Relaxed structures from a DFT study of an uncharged 180° domain wall in an NbOI2-type monolayer of NbOCl2; at +2% strain along the metal-oxygen chain axis with the other axis held

They can include metastable forms, forms that only their symmetry keeps from distorting, and reference structures, such as a clean host or a free molecule. Many lattices were held, and may come from another functional.

A free-standing sheet (8 Cl, 4 Nb and 4 O atoms), relaxed in r2SCAN+rVV10:
16
Lattice="3.9429 0 0 0 13.3604 0 0 0 18" pbc="T T F"
Cl 0.05 0 7.045
Cl 0.05 6.68 7.045
Cl 3.906 3.34 7.336
Cl 0.137 10.02 7.336
Nb 0.196 1.46 9
O 1.991 1.484 9
Nb 0.196 5.22 9
O 1.991 5.196 9
Nb 3.847 8.14 9
O 2.052 8.164 9
O 2.052 11.876 9
Nb 3.847 11.901 9
Cl 3.906 3.34 10.664
Cl 0.137 10.02 10.664
Cl 0.05 0 10.955
Cl 0.05 6.68 10.955

A free-standing sheet (8 Cl, 4 Nb and 4 O atoms), relaxed in r2SCAN+rVV10:
16
Lattice="3.9429 0 0 0 13.3604 0 0 0 18" pbc="T T F"
Cl 0.008 0 7.054
Cl 0.008 6.68 7.054
Cl 3.914 3.34 7.327
Cl 3.914 10.02 7.327
Nb 0.201 1.465 9
O 1.992 1.511 9
Nb 0.201 5.215 9
O 1.992 5.17 9
Nb 0.201 8.145 9
O 1.992 8.191 9
O 1.992 11.85 9
Nb 0.201 11.896 9
Cl 3.914 3.34 10.673
Cl 3.914 10.02 10.673
Cl 0.008 0 10.946
Cl 0.008 6.68 10.946

A free-standing sheet (8 Cl, 4 Nb and 4 O atoms), relaxed in r2SCAN+rVV10:
16
Lattice="3.9429 0 0 0 13.3604 0 0 0 18" pbc="T T F"
Cl 0.006 0 7.054
Cl 0.094 6.68 7.054
Cl 0.05 3.34 7.327
Cl 0.05 10.02 7.327
O 1.967 1.511 9
Nb 3.759 1.465 9
Nb 0.284 5.215 9
O 2.076 5.169 9
Nb 0.284 8.145 9
O 2.076 8.192 9
O 1.967 11.849 9
Nb 3.759 11.896 9
Cl 0.05 3.34 10.673
Cl 0.05 10.02 10.673
Cl 0.006 0 10.946
Cl 0.094 6.68 10.946

A free-standing sheet (16 Cl, 8 Nb and 8 O atoms), relaxed in r2SCAN+rVV10:
32
Lattice="3.9429 0 0 0 26.7207 0 0 0 18" pbc="T T F"
Cl 0.05 0 7.045
Cl 0.05 13.36 7.045
Cl 0.003 6.68 7.054
Cl 0.097 20.041 7.054
Cl 3.907 3.338 7.332
Cl 3.907 10.022 7.332
Cl 0.136 16.698 7.332
Cl 0.136 23.383 7.332
Nb 0.196 1.46 9
O 1.991 1.484 9
Nb 0.196 5.216 9
O 1.988 5.17 9
Nb 0.196 8.145 9
O 1.988 8.191 9
Nb 0.196 11.9 9
O 1.991 11.876 9
O 2.053 14.845 9
Nb 3.847 14.82 9
O 2.056 18.53 9
Nb 3.847 18.576 9
Nb 3.847 21.505 9
O 2.056 21.551 9
O 2.053 25.236 9
Nb 3.847 25.261 9
Cl 3.907 3.338 10.668
Cl 3.907 10.022 10.668
Cl 0.136 16.698 10.668
Cl 0.136 23.383 10.668
Cl 0.003 6.68 10.946
Cl 0.097 20.041 10.946
Cl 0.05 0 10.955
Cl 0.05 13.36 10.955

A free-standing sheet (16 Cl, 8 Nb and 8 O atoms), relaxed in r2SCAN+rVV10:
32
Lattice="3.9429 0 0 0 26.7207 0 0 0 18" pbc="T T F"
Cl 0.008 0 7.054
Cl 0.008 6.68 7.054
Cl 0.008 13.36 7.054
Cl 0.008 20.041 7.054
Cl 3.914 3.34 7.327
Cl 3.914 10.02 7.327
Cl 3.914 16.7 7.327
Cl 3.914 23.381 7.327
Nb 0.201 1.465 9
O 1.992 1.511 9
Nb 0.201 5.215 9
O 1.992 5.17 9
Nb 0.201 8.145 9
O 1.992 8.191 9
O 1.992 11.85 9
Nb 0.201 11.896 9
Nb 0.201 14.825 9
O 1.992 14.871 9
O 1.992 18.53 9
Nb 0.201 18.576 9
Nb 0.201 21.505 9
O 1.992 21.551 9
O 1.992 25.21 9
Nb 0.201 25.256 9
Cl 3.914 3.34 10.673
Cl 3.914 10.02 10.673
Cl 3.914 16.7 10.673
Cl 3.914 23.381 10.673
Cl 0.008 0 10.946
Cl 0.008 6.68 10.946
Cl 0.008 13.36 10.946
Cl 0.008 20.041 10.946

A free-standing sheet (16 Cl, 8 Nb and 8 O atoms), relaxed in r2SCAN+rVV10:
32
Lattice="3.9429 0 0 0 26.7207 0 0 0 18" pbc="T T F"
Cl 0.007 0 7.054
Cl 0.094 6.68 7.054
Cl 0.094 13.361 7.054
Cl 0.007 20.04 7.054
Cl 0.05 3.34 7.326
Cl 0.056 10.02 7.327
Cl 0.05 16.7 7.326
Cl 0.044 23.381 7.327
O 1.969 1.512 9
Nb 3.76 1.465 9
Nb 0.283 5.215 9
O 2.075 5.168 9
Nb 0.287 8.145 9
O 2.079 8.19 9
Nb 0.287 11.896 9
O 2.079 11.851 9
Nb 0.283 14.826 9
O 2.075 14.872 9
O 1.969 18.528 9
Nb 3.76 18.575 9
Nb 3.756 21.505 9
O 1.964 21.55 9
O 1.964 25.211 9
Nb 3.756 25.256 9
Cl 0.05 3.34 10.674
Cl 0.056 10.02 10.673
Cl 0.05 16.7 10.674
Cl 0.044 23.381 10.673
Cl 0.007 0 10.946
Cl 0.094 6.68 10.946
Cl 0.094 13.361 10.946
Cl 0.007 20.04 10.946

A free-standing sheet (8 Cl, 4 Nb and 4 O atoms), relaxed in PBEsol:
16
Lattice="3.9457 0 0 0 13.3007 0 0 0 18" pbc="T T F"
Cl 0.05 0 7.065
Cl 0.05 6.65 7.065
Cl 3.909 3.325 7.35
Cl 0.137 9.976 7.35
Nb 0.201 1.459 9
O 1.998 1.48 9
Nb 0.201 5.191 9
O 1.998 5.17 9
O 2.048 8.131 9
Nb 3.845 8.109 9
O 2.048 11.82 9
Nb 3.845 11.842 9
Cl 3.909 3.325 10.65
Cl 0.137 9.976 10.65
Cl 0.05 0 10.935
Cl 0.05 6.65 10.935

A free-standing sheet (8 Cl, 4 Nb and 4 O atoms), relaxed in PBEsol:
16
Lattice="3.9457 0 0 0 13.3007 0 0 0 18" pbc="T T F"
Cl 0.008 0 7.074
Cl 0.008 6.65 7.074
Cl 3.911 3.325 7.341
Cl 3.911 9.976 7.341
Nb 0.203 1.465 9
O 1.997 1.508 9
O 1.997 5.142 9
Nb 0.203 5.185 9
Nb 0.203 8.115 9
O 1.997 8.159 9
Nb 0.203 11.836 9
O 1.997 11.792 9
Cl 3.911 3.325 10.659
Cl 3.911 9.976 10.659
Cl 0.008 0 10.926
Cl 0.008 6.65 10.926

A free-standing sheet (8 Cl, 4 Nb and 4 O atoms), relaxed in PBEsol:
16
Lattice="3.9457 0 0 0 13.3007 0 0 0 18" pbc="T T F"
Cl 0.009 0 7.074
Cl 0.092 6.65 7.074
Cl 0.05 3.325 7.34
Cl 0.05 9.976 7.34
O 1.968 1.509 9
Nb 3.763 1.464 9
O 2.079 5.142 9
Nb 0.283 5.186 9
Nb 0.283 8.115 9
O 2.079 8.159 9
O 1.968 11.792 9
Nb 3.763 11.836 9
Cl 0.05 3.325 10.66
Cl 0.05 9.976 10.66
Cl 0.009 0 10.926
Cl 0.092 6.65 10.926

A free-standing sheet (16 Cl, 8 Nb and 8 O atoms), relaxed in PBEsol:
32
Lattice="3.9457 0 0 0 26.6015 0 0 0 18" pbc="T T F"
Cl 0.05 0 7.065
Cl 0.008 6.65 7.074
Cl 0.05 13.301 7.065
Cl 0.093 19.951 7.074
Cl 3.91 3.323 7.345
Cl 3.91 9.978 7.345
Cl 0.136 16.624 7.345
Cl 0.136 23.279 7.345
Nb 0.201 1.46 9
O 1.998 1.481 9
O 1.997 5.142 9
Nb 0.202 5.186 9
Nb 0.202 8.115 9
O 1.997 8.159 9
Nb 0.201 11.841 9
O 1.998 11.82 9
O 2.048 14.781 9
Nb 3.846 14.76 9
O 2.049 18.443 9
Nb 3.844 18.487 9
Nb 3.844 21.416 9
O 2.049 21.459 9
O 2.048 25.121 9
Nb 3.846 25.142 9
Cl 3.91 3.323 10.655
Cl 3.91 9.978 10.655
Cl 0.136 16.624 10.655
Cl 0.136 23.279 10.655
Cl 0.05 0 10.935
Cl 0.008 6.65 10.926
Cl 0.05 13.301 10.935
Cl 0.093 19.951 10.926

A free-standing sheet (16 Cl, 8 Nb and 8 O atoms), relaxed in PBEsol:
32
Lattice="3.9457 0 0 0 26.6015 0 0 0 18" pbc="T T F"
Cl 0.008 0 7.074
Cl 0.008 6.65 7.074
Cl 0.008 13.301 7.074
Cl 0.008 19.951 7.074
Cl 3.911 3.325 7.341
Cl 3.911 9.976 7.341
Cl 3.911 16.626 7.341
Cl 3.911 23.276 7.341
Nb 0.203 1.465 9
O 1.997 1.508 9
O 1.997 5.142 9
Nb 0.203 5.185 9
Nb 0.203 8.115 9
O 1.997 8.159 9
Nb 0.203 11.836 9
O 1.997 11.792 9
Nb 0.203 14.766 9
O 1.997 14.809 9
O 1.997 18.443 9
Nb 0.203 18.486 9
Nb 0.203 21.416 9
O 1.997 21.46 9
Nb 0.203 25.136 9
O 1.997 25.093 9
Cl 3.911 3.325 10.659
Cl 3.911 9.976 10.659
Cl 3.911 16.626 10.659
Cl 3.911 23.276 10.659
Cl 0.008 0 10.926
Cl 0.008 6.65 10.926
Cl 0.008 13.301 10.926
Cl 0.008 19.951 10.926

A free-standing sheet (16 Cl, 8 Nb and 8 O atoms), relaxed in PBEsol:
32
Lattice="3.9457 0 0 0 26.6015 0 0 0 18" pbc="T T F"
Cl 0.008 0 7.074
Cl 0.092 6.65 7.074
Cl 0.092 13.301 7.074
Cl 0.008 19.951 7.074
Cl 0.05 3.325 7.34
Cl 0.05 9.976 7.341
Cl 0.05 16.626 7.34
Cl 0.05 23.276 7.341
O 1.968 1.509 9
Nb 3.764 1.464 9
O 2.078 5.141 9
Nb 0.282 5.186 9
Nb 0.287 8.115 9
O 2.082 8.158 9
Nb 0.287 11.836 9
O 2.082 11.793 9
Nb 0.282 14.765 9
O 2.078 14.81 9
O 1.968 18.442 9
Nb 3.764 18.487 9
Nb 3.759 21.416 9
O 1.964 21.459 9
O 1.964 25.093 9
Nb 3.759 25.136 9
Cl 0.05 3.325 10.66
Cl 0.05 9.976 10.659
Cl 0.05 16.626 10.66
Cl 0.05 23.276 10.659
Cl 0.008 0 10.926
Cl 0.092 6.65 10.926
Cl 0.092 13.301 10.926
Cl 0.008 19.951 10.926

A free-standing sheet (8 Cl, 4 Nb and 4 O atoms), relaxed in LDA:
16
Lattice="3.8975 0 0 0 13.1809 0 0 0 18" pbc="T T F"
Cl 0.05 0 7.076
Cl 0.05 6.59 7.076
Cl 3.873 3.295 7.35
Cl 0.123 9.886 7.35
Nb 0.18 1.451 9
O 1.993 1.477 9
Nb 0.18 5.14 9
O 1.993 5.114 9
Nb 3.817 8.041 9
O 2.003 8.067 9
O 2.003 11.704 9
Nb 3.817 11.73 9
Cl 3.873 3.295 10.65
Cl 0.123 9.886 10.65
Cl 0.05 0 10.924
Cl 0.05 6.59 10.924

A free-standing sheet (8 Cl, 4 Nb and 4 O atoms), relaxed in LDA:
16
Lattice="3.8975 0 0 0 13.1809 0 0 0 18" pbc="T T F"
Cl 0.01 0 7.083
Cl 0.01 6.59 7.083
Cl 3.87 3.295 7.343
Cl 3.87 9.886 7.343
Nb 0.177 1.455 9
O 1.987 1.5 9
Nb 0.177 5.135 9
O 1.987 5.091 9
Nb 0.177 8.046 9
O 1.987 8.09 9
Nb 0.177 11.726 9
O 1.987 11.681 9
Cl 3.87 3.295 10.657
Cl 3.87 9.886 10.657
Cl 0.01 0 10.917
Cl 0.01 6.59 10.917

A free-standing sheet (8 Cl, 4 Nb and 4 O atoms), relaxed in LDA:
16
Lattice="3.8975 0 0 0 13.1809 0 0 0 18" pbc="T T F"
Cl 0.014 0 7.083
Cl 0.085 6.59 7.083
Cl 0.05 3.295 7.343
Cl 0.05 9.886 7.343
O 1.937 1.5 9
Nb 3.748 1.455 9
Nb 0.248 5.136 9
O 2.06 5.09 9
Nb 0.248 8.045 9
O 2.06 8.09 9
O 1.937 11.681 9
Nb 3.748 11.726 9
Cl 0.05 3.295 10.657
Cl 0.05 9.886 10.657
Cl 0.014 0 10.917
Cl 0.085 6.59 10.917

A free-standing sheet (16 Cl, 8 Nb and 8 O atoms), relaxed in LDA:
32
Lattice="3.8975 0 0 0 26.3617 0 0 0 18" pbc="T T F"
Cl 0.05 0 7.076
Cl 0.015 6.59 7.083
Cl 0.05 13.181 7.076
Cl 0.084 19.771 7.083
Cl 3.874 3.293 7.347
Cl 3.874 9.887 7.347
Cl 0.122 16.474 7.347
Cl 0.122 23.068 7.347
Nb 0.18 1.451 9
O 1.993 1.477 9
Nb 0.181 5.136 9
O 1.992 5.091 9
Nb 0.181 8.045 9
O 1.992 8.09 9
Nb 0.18 11.73 9
O 1.993 11.704 9
Nb 3.817 14.632 9
O 2.003 14.658 9
O 2.005 18.272 9
Nb 3.815 18.317 9
Nb 3.815 21.226 9
O 2.005 21.271 9
O 2.003 24.885 9
Nb 3.817 24.911 9
Cl 3.874 3.293 10.653
Cl 3.874 9.887 10.653
Cl 0.122 16.474 10.653
Cl 0.122 23.068 10.653
Cl 0.05 0 10.924
Cl 0.015 6.59 10.917
Cl 0.05 13.181 10.924
Cl 0.084 19.771 10.917

A free-standing sheet (16 Cl, 8 Nb and 8 O atoms), relaxed in LDA:
32
Lattice="3.8975 0 0 0 26.3617 0 0 0 18" pbc="T T F"
Cl 0.01 0 7.083
Cl 0.01 6.59 7.083
Cl 0.01 13.181 7.083
Cl 0.01 19.771 7.083
Cl 3.87 3.295 7.343
Cl 3.87 9.886 7.343
Cl 3.87 16.476 7.343
Cl 3.87 23.067 7.343
Nb 0.177 1.455 9
O 1.987 1.5 9
Nb 0.177 5.135 9
O 1.987 5.091 9
Nb 0.177 8.046 9
O 1.987 8.09 9
Nb 0.177 11.726 9
O 1.987 11.681 9
Nb 0.177 14.636 9
O 1.987 14.681 9
Nb 0.177 18.316 9
O 1.987 18.272 9
Nb 0.177 21.226 9
O 1.987 21.271 9
Nb 0.177 24.907 9
O 1.987 24.862 9
Cl 3.87 3.295 10.657
Cl 3.87 9.886 10.657
Cl 3.87 16.476 10.657
Cl 3.87 23.067 10.657
Cl 0.01 0 10.917
Cl 0.01 6.59 10.917
Cl 0.01 13.181 10.917
Cl 0.01 19.771 10.917

A free-standing sheet (16 Cl, 8 Nb and 8 O atoms), relaxed in LDA:
32
Lattice="3.8975 0 0 0 26.3617 0 0 0 18" pbc="T T F"
Cl 0.013 0 7.083
Cl 0.086 6.591 7.083
Cl 0.086 13.181 7.083
Cl 0.013 19.771 7.083
Cl 0.05 3.295 7.343
Cl 0.049 9.886 7.343
Cl 0.05 16.476 7.343
Cl 0.05 23.067 7.343
O 1.937 1.501 9
Nb 3.749 1.455 9
Nb 0.248 5.136 9
O 2.059 5.09 9
Nb 0.253 8.046 9
O 2.063 8.09 9
Nb 0.253 11.726 9
O 2.063 11.682 9
Nb 0.248 14.635 9
O 2.059 14.681 9
O 1.937 18.271 9
Nb 3.749 18.317 9
Nb 3.744 21.226 9
O 1.933 21.27 9
O 1.933 24.863 9
Nb 3.744 24.907 9
Cl 0.05 3.295 10.657
Cl 0.049 9.886 10.657
Cl 0.05 16.476 10.657
Cl 0.05 23.067 10.657
Cl 0.013 0 10.917
Cl 0.086 6.591 10.917
Cl 0.086 13.181 10.917
Cl 0.013 19.771 10.917
